Relaxed structures from a DFT study of CHCHCH adsorbed on Co/Si-terminated CoSi2(110)

They can include metastable forms and reference structures, such as a clean host or a free molecule. Learned potentials proposed many of the starting structures, and made any amorphous part.

A slab (C3Co30H3Si60), relaxed in rev-vdW-DF2 with the first 54 atoms held:
96
Lattice="11.3475 0 0 -3.7825 10.6985 0 0 0 22.5" pbc="T T F"
Co 0 0 6
Si 6.935 0.446 6
Si 9.456 1.337 6
Co 5.043 1.783 6
Si 0.63 2.229 6
Si 3.152 3.12 6
Co -1.261 3.566 6
Si 5.674 4.012 6
Si 8.195 4.904 6
Co 3.783 5.349 6
Si -0.63 5.795 6
Si 1.891 6.687 6
Co -2.522 7.132 6
Si 4.413 7.578 6
Si 6.935 8.47 6
Co 2.522 8.915 6
Si -1.891 9.361 6
Si 0.63 10.253 6
Si 1.261 0.446 7.891
Co 8.195 0.892 7.891
Si 3.783 1.337 7.891
Si 6.304 2.229 7.891
Co 1.891 2.675 7.891
Si 8.826 3.12 7.891
Si 0 4.012 7.891
Co 6.935 4.458 7.891
Si 2.522 4.904 7.891
Si 5.043 5.795 7.891
Co 0.63 6.241 7.891
Si 7.565 6.687 7.891
Si -1.261 7.578 7.891
Co 5.674 8.024 7.891
Si 1.261 8.47 7.891
Si 3.782 9.361 7.891
Co -0.63 9.807 7.891
Si 6.304 10.253 7.891
Co 0 0 9.783
Si 6.935 0.446 9.783
Si 9.456 1.337 9.783
Co 5.043 1.783 9.783
Si 0.63 2.229 9.783
Si 3.152 3.12 9.783
Co -1.261 3.566 9.783
Si 5.674 4.012 9.783
Si 8.195 4.904 9.783
Co 3.783 5.349 9.783
Si -0.63 5.795 9.783
Si 1.891 6.687 9.783
Co -2.522 7.132 9.783
Si 4.413 7.578 9.783
Si 6.935 8.47 9.783
Co 2.522 8.915 9.783
Si -1.891 9.361 9.783
Si 0.63 10.253 9.783
Co 8.183 0.88 11.599
Co 1.9 2.674 11.599
Co 6.934 4.435 11.632
Co 0.648 6.215 11.64
Si 7.561 6.64 11.634
Si -1.227 7.547 11.638
Si 1.201 0.474 11.747
Si 3.784 1.362 11.692
Si 6.292 2.21 11.7
Si 8.841 3.112 11.685
Si -0.011 3.99 11.687
Si 2.552 4.891 11.701
Si 5.049 5.792 11.679
Co 5.718 8.059 11.745
Si 1.251 8.46 11.674
Si 3.766 9.371 11.691
Co -0.686 9.812 11.748
Si 6.329 10.306 11.745
Si 0.717 10.296 13.449
Si 9.254 1.371 13.549
Si 5.71 4.039 13.523
Si 8.236 4.883 13.53
Si -0.663 5.751 13.514
Si 1.882 6.68 13.521
Co 8.83 7.108 13.451
Si 4.333 7.533 13.454
Si 6.965 0.471 13.59
Co 5.046 1.808 13.565
Si 0.764 2.385 13.558
Si 3.111 3.096 13.579
Co 10.107 3.497 13.587
Co 3.799 5.329 13.569
Si 6.998 8.473 13.589
Co 2.505 8.91 13.552
Si -1.948 9.323 13.585
Co 11.25 0.264 13.739
C 6.653 9.568 15.059
C -2.366 10.393 15.056
H 2.143 0.386 15.494
H 5.654 9.646 15.498
C 7.715 10.27 15.69
H -0.056 0.158 16.593

A slab (C3Co30H3Si60), relaxed in rev-vdW-DF2 with the first 54 atoms held:
96
Lattice="11.3475 0 0 -3.7825 10.6985 0 0 0 22.5" pbc="T T F"
Co 0 0 6
Si 6.935 0.446 6
Si 9.456 1.337 6
Co 5.043 1.783 6
Si 0.63 2.229 6
Si 3.152 3.12 6
Co -1.261 3.566 6
Si 5.674 4.012 6
Si 8.195 4.904 6
Co 3.783 5.349 6
Si -0.63 5.795 6
Si 1.891 6.687 6
Co -2.522 7.132 6
Si 4.413 7.578 6
Si 6.935 8.47 6
Co 2.522 8.915 6
Si -1.891 9.361 6
Si 0.63 10.253 6
Si 1.261 0.446 7.891
Co 8.195 0.892 7.891
Si 3.783 1.337 7.891
Si 6.304 2.229 7.891
Co 1.891 2.675 7.891
Si 8.826 3.12 7.891
Si 0 4.012 7.891
Co 6.935 4.458 7.891
Si 2.522 4.904 7.891
Si 5.043 5.795 7.891
Co 0.63 6.241 7.891
Si 7.565 6.687 7.891
Si -1.261 7.578 7.891
Co 5.674 8.024 7.891
Si 1.261 8.47 7.891
Si 3.782 9.361 7.891
Co -0.63 9.807 7.891
Si 6.304 10.253 7.891
Co 0 0 9.783
Si 6.935 0.446 9.783
Si 9.456 1.337 9.783
Co 5.043 1.783 9.783
Si 0.63 2.229 9.783
Si 3.152 3.12 9.783
Co -1.261 3.566 9.783
Si 5.674 4.012 9.783
Si 8.195 4.904 9.783
Co 3.783 5.349 9.783
Si -0.63 5.795 9.783
Si 1.891 6.687 9.783
Co -2.522 7.132 9.783
Si 4.413 7.578 9.783
Si 6.935 8.47 9.783
Co 2.522 8.915 9.783
Si -1.891 9.361 9.783
Si 0.63 10.253 9.783
Co 8.224 0.927 11.633
Co 6.892 4.477 11.623
Co 0.644 6.215 11.647
Co 5.673 8.022 11.607
Si 1.27 0.418 11.663
Si 3.79 1.309 11.658
Si 6.319 2.242 11.659
Si 8.825 3.177 11.718
Si -0.028 4.01 11.702
Si 2.542 4.912 11.702
Si 4.994 5.809 11.729
Si 7.57 6.693 11.696
Si -1.282 7.561 11.688
Si 1.295 8.475 11.69
Si 3.788 9.38 11.686
Co -0.622 9.776 11.669
Si 6.296 10.247 11.67
Co 1.888 2.671 11.773
Si 6.977 0.464 13.534
Si 9.451 1.384 13.543
Co 5.093 1.791 13.494
Si -0.6 5.934 13.54
Si 1.804 6.782 13.538
Si 4.487 7.633 13.537
Si 6.901 8.439 13.547
Si -1.961 9.343 13.5
Si 0.699 10.287 13.489
Co 7.524 10.672 13.509
Si 0.558 2.162 13.565
Si 3.247 3.101 13.57
Co -1.297 3.744 13.632
Si 5.662 4.056 13.566
Si 8.062 4.896 13.558
Co 3.687 5.482 13.638
Co 8.814 7.107 13.585
Co 2.561 8.928 13.582
C 0.297 3.365 14.974
C 2.686 4.2 14.979
C 1.355 4.17 15.461
H -0.466 3.137 15.737
H 3.42 4.501 15.747
H 1.17 4.693 16.411
